Relaxed surfaces of NiWO4 (P2/c)

Miller indices refer to the conventional cell with roughly a = 4.6 Å, b = 5.7 Å, c = 4.9 Å, beta = 90.0°. A slab's termination, or an adsorbate's site, needn't be the most stable one. Unless it was free, the lattice is the bulk crystal's, which may come from another functional.

A (010) slab with H2O added as an adsorbate (2 H, 16 Ni, 65 O and 16 W atoms), relaxed in r2SCAN with the first 48 atoms held:
99
Lattice="-9.801 0 0 -4.8734 -9.16 0 0 0 24.6796" pbc="T T F"
O -10.117 -7.996 6.119
O -5.216 -7.996 6.119
O -11.895 -5.744 6.119
O -6.995 -5.744 6.119
O -10.13 -3.416 6.119
O -5.23 -3.416 6.119
O -7.008 -1.164 6.119
O -2.108 -1.164 6.119
Ni -8.562 -4.58 6.504
Ni -3.662 -4.58 6.504
Ni -8.576 0 6.504
Ni -3.675 0 6.504
W -11.006 -6.87 7.179
W -6.105 -6.87 7.179
W -6.119 -2.29 7.179
W -1.218 -2.29 7.179
O -12.542 -7.908 7.655
O -7.642 -7.908 7.655
O -9.47 -5.832 7.655
O -4.569 -5.832 7.655
O -7.655 -3.328 7.655
O -2.755 -3.328 7.655
O -9.483 -1.252 7.655
O -4.583 -1.252 7.655
O -10.106 -7.872 8.867
O -5.206 -7.872 8.867
O -11.905 -5.868 8.867
O -7.005 -5.868 8.867
O -10.12 -3.292 8.867
O -5.219 -3.292 8.867
O -7.018 -1.288 8.867
O -2.118 -1.288 8.867
W -8.556 -6.87 9.295
W -3.655 -6.87 9.295
W -8.569 -2.29 9.295
W -3.669 -2.29 9.295
Ni -11.013 -4.58 10.19
Ni -6.112 -4.58 10.19
Ni -6.126 0 10.19
Ni -1.225 0 10.19
O -12.694 -8.058 10.411
O -7.794 -8.058 10.411
O -9.317 -5.682 10.411
O -4.417 -5.682 10.411
O -7.807 -3.478 10.411
O -2.907 -3.478 10.411
O -9.331 -1.102 10.411
O -4.43 -1.102 10.411
O -10.242 -8.057 11.756
O -5.328 -8.072 11.75
O -11.772 -5.668 11.752
O -6.848 -5.687 11.778
O -10.249 -3.48 11.813
O -5.372 -3.468 11.781
O -6.922 -1.129 11.762
O -1.982 -1.12 11.765
Ni -13.452 -9.154 11.972
Ni -8.544 -9.148 11.974
Ni -8.545 -4.594 12.01
Ni -3.672 -4.586 11.995
W -11.018 -6.862 12.87
W -6.071 -6.885 12.885
W -6.112 -2.259 12.891
W -1.249 -2.299 12.905
O -12.531 -7.888 13.259
O -7.635 -7.905 13.293
O -9.436 -5.878 13.29
O -4.532 -5.87 13.334
O -2.793 -3.296 13.326
O -9.486 -1.253 13.308
O -4.595 -1.266 13.292
O -7.617 -3.386 13.462
O -10.096 -7.913 14.516
O -5.188 -7.89 14.533
O -6.961 -5.943 14.504
O -11.881 -5.844 14.524
O -5.229 -3.302 14.535
O -7.082 -1.212 14.494
O -2.175 -1.234 14.514
O -10.134 -3.246 14.603
W -13.418 -6.886 15.028
W -8.565 -6.901 14.964
W -3.69 -2.297 15.024
W -8.713 -2.061 15.056
Ni -6.815 -4.215 15.153
Ni -6.218 -9.069 15.665
Ni -6.107 -0.023 15.674
Ni -11.001 -4.598 15.796
O -12.513 -8.073 16.008
O -9.309 -5.663 15.992
O -7.755 -8.011 16.099
O -2.795 -3.36 16.105
O -4.565 -1.154 16.071
O -9.59 -0.958 16.113
O -4.277 -5.86 16.264
O -7.863 -3.069 16.268
H -12.666 -5.556 17.348
O -11.701 -5.492 17.528
H -11.614 -4.895 18.277

A (010) slab (16 Ni, 64 O and 16 W atoms), relaxed in r2SCAN with the first 48 atoms held:
96
Lattice="-9.801 0 0 -4.8734 -9.16 0 0 0 24.6796" pbc="T T F"
O -10.117 -7.996 6.119
O -5.216 -7.996 6.119
O -11.895 -5.744 6.119
O -6.995 -5.744 6.119
O -10.13 -3.416 6.119
O -5.23 -3.416 6.119
O -7.008 -1.164 6.119
O -2.108 -1.164 6.119
Ni -8.562 -4.58 6.504
Ni -3.662 -4.58 6.504
Ni -8.576 0 6.504
Ni -3.675 0 6.504
W -11.006 -6.87 7.179
W -6.105 -6.87 7.179
W -6.119 -2.29 7.179
W -1.218 -2.29 7.179
O -12.542 -7.908 7.655
O -7.642 -7.908 7.655
O -9.47 -5.832 7.655
O -4.569 -5.832 7.655
O -7.655 -3.328 7.655
O -2.755 -3.328 7.655
O -9.483 -1.252 7.655
O -4.583 -1.252 7.655
O -10.106 -7.872 8.867
O -5.206 -7.872 8.867
O -11.905 -5.868 8.867
O -7.005 -5.868 8.867
O -10.12 -3.292 8.867
O -5.219 -3.292 8.867
O -7.018 -1.288 8.867
O -2.118 -1.288 8.867
W -8.556 -6.87 9.295
W -3.655 -6.87 9.295
W -8.569 -2.29 9.295
W -3.669 -2.29 9.295
Ni -11.013 -4.58 10.19
Ni -6.112 -4.58 10.19
Ni -6.126 0 10.19
Ni -1.225 0 10.19
O -12.694 -8.058 10.411
O -7.794 -8.058 10.411
O -9.317 -5.682 10.411
O -4.417 -5.682 10.411
O -7.807 -3.478 10.411
O -2.907 -3.478 10.411
O -9.331 -1.102 10.411
O -4.43 -1.102 10.411
O -10.24 -8.062 11.747
O -11.773 -5.671 11.743
O -5.336 -8.069 11.754
O -6.851 -5.688 11.789
O -10.245 -3.477 11.805
O -5.366 -3.466 11.779
O -6.916 -1.128 11.769
O -1.982 -1.113 11.763
Ni -13.453 -9.152 11.969
Ni -8.543 -9.148 11.978
Ni -8.544 -4.596 12.014
Ni -3.671 -4.59 11.994
W -11.027 -6.874 12.858
W -6.079 -6.892 12.897
W -6.098 -2.258 12.893
W -1.24 -2.293 12.896
O -12.536 -7.889 13.255
O -7.648 -7.905 13.302
O -9.451 -5.878 13.293
O -4.544 -5.869 13.334
O -2.777 -3.295 13.322
O -9.478 -1.252 13.303
O -4.579 -1.271 13.303
O -7.599 -3.378 13.469
O -10.103 -7.929 14.498
O -5.198 -7.889 14.54
O -6.998 -5.938 14.518
O -11.891 -5.838 14.501
O -5.206 -3.303 14.529
O -7.067 -1.201 14.506
O -2.166 -1.237 14.525
O -10.119 -3.232 14.581
W -13.43 -6.868 15.046
W -8.596 -6.893 14.97
W -3.669 -2.308 15.035
W -8.692 -2.049 15.056
Ni -6.769 -4.215 15.16
Ni -6.224 -9.061 15.682
Ni -11.014 -4.57 15.665
Ni -6.102 -0.012 15.695
O -12.499 -8.035 16.04
O -9.425 -5.692 15.999
O -7.781 -8.006 16.097
O -2.764 -3.412 16.086
O -4.553 -1.174 16.08
O -9.579 -0.949 16.104
O -4.338 -5.829 16.213
O -7.864 -3.085 16.255

A (010) slab with NH3 added as an adsorbate (3 H, 1 N, 16 Ni, 64 O and 16 W atoms), relaxed in r2SCAN with the first 48 atoms held:
100
Lattice="-9.801 0 0 -4.8734 -9.16 0 0 0 24.6796" pbc="T T F"
O -10.117 -7.996 6.119
O -5.216 -7.996 6.119
O -11.895 -5.744 6.119
O -6.995 -5.744 6.119
O -10.13 -3.416 6.119
O -5.23 -3.416 6.119
O -7.008 -1.164 6.119
O -2.108 -1.164 6.119
Ni -8.562 -4.58 6.504
Ni -3.662 -4.58 6.504
Ni -8.576 0 6.504
Ni -3.675 0 6.504
W -11.006 -6.87 7.179
W -6.105 -6.87 7.179
W -6.119 -2.29 7.179
W -1.218 -2.29 7.179
O -12.542 -7.908 7.655
O -7.642 -7.908 7.655
O -9.47 -5.832 7.655
O -4.569 -5.832 7.655
O -7.655 -3.328 7.655
O -2.755 -3.328 7.655
O -9.483 -1.252 7.655
O -4.583 -1.252 7.655
O -10.106 -7.872 8.867
O -5.206 -7.872 8.867
O -11.905 -5.868 8.867
O -7.005 -5.868 8.867
O -10.12 -3.292 8.867
O -5.219 -3.292 8.867
O -7.018 -1.288 8.867
O -2.118 -1.288 8.867
W -8.556 -6.87 9.295
W -3.655 -6.87 9.295
W -8.569 -2.29 9.295
W -3.669 -2.29 9.295
Ni -11.013 -4.58 10.19
Ni -6.112 -4.58 10.19
Ni -6.126 0 10.19
Ni -1.225 0 10.19
O -12.694 -8.058 10.411
O -7.794 -8.058 10.411
O -9.317 -5.682 10.411
O -4.417 -5.682 10.411
O -7.807 -3.478 10.411
O -2.907 -3.478 10.411
O -9.331 -1.102 10.411
O -4.43 -1.102 10.411
O -10.249 -8.055 11.759
O -5.344 -8.063 11.774
O -11.778 -5.677 11.762
O -6.866 -5.689 11.775
O -10.26 -3.467 11.769
O -5.347 -3.478 11.759
O -6.874 -1.104 11.77
O -1.977 -1.093 11.781
Ni -8.55 -9.157 11.988
Ni -8.562 -4.579 11.982
Ni -3.662 -4.577 11.996
Ni -8.574 -0.007 11.99
W -11.015 -6.87 12.873
W -6.116 -6.885 12.893
W -11.008 -2.279 12.895
W -6.104 -2.293 12.883
O -12.567 -7.876 13.307
O -7.673 -7.87 13.318
O -9.471 -5.858 13.297
O -4.565 -5.871 13.322
O -7.649 -3.31 13.298
O -2.759 -3.281 13.323
O -9.45 -1.293 13.323
O -4.556 -1.279 13.311
O -10.121 -7.896 14.507
O -5.199 -7.92 14.534
O -11.941 -5.833 14.514
O -7.023 -5.847 14.54
O -10.099 -3.338 14.516
O -5.183 -3.319 14.512
O -7.022 -1.267 14.521
O -2.11 -1.23 14.562
W -3.666 -6.886 14.984
W -8.59 -6.849 14.996
W -8.546 -2.325 14.995
W -3.644 -2.263 14.999
Ni -6.086 -4.58 15.643
Ni -11.039 -4.57 15.658
Ni -6.123 -0.004 15.656
Ni -6.086 -9.129 15.833
O -12.576 -8.01 16.059
O -7.786 -7.986 16.084
O -4.545 -5.768 16.082
O -9.485 -5.723 16.055
O -7.648 -3.453 16.051
O -2.788 -3.409 16.072
O -9.403 -1.241 16.098
O -4.563 -1.159 16.062
H -5.366 -7.272 17.472
N -5.453 -8.28 17.576
H -14.333 -8.648 17.79
H -6.078 -8.465 18.351
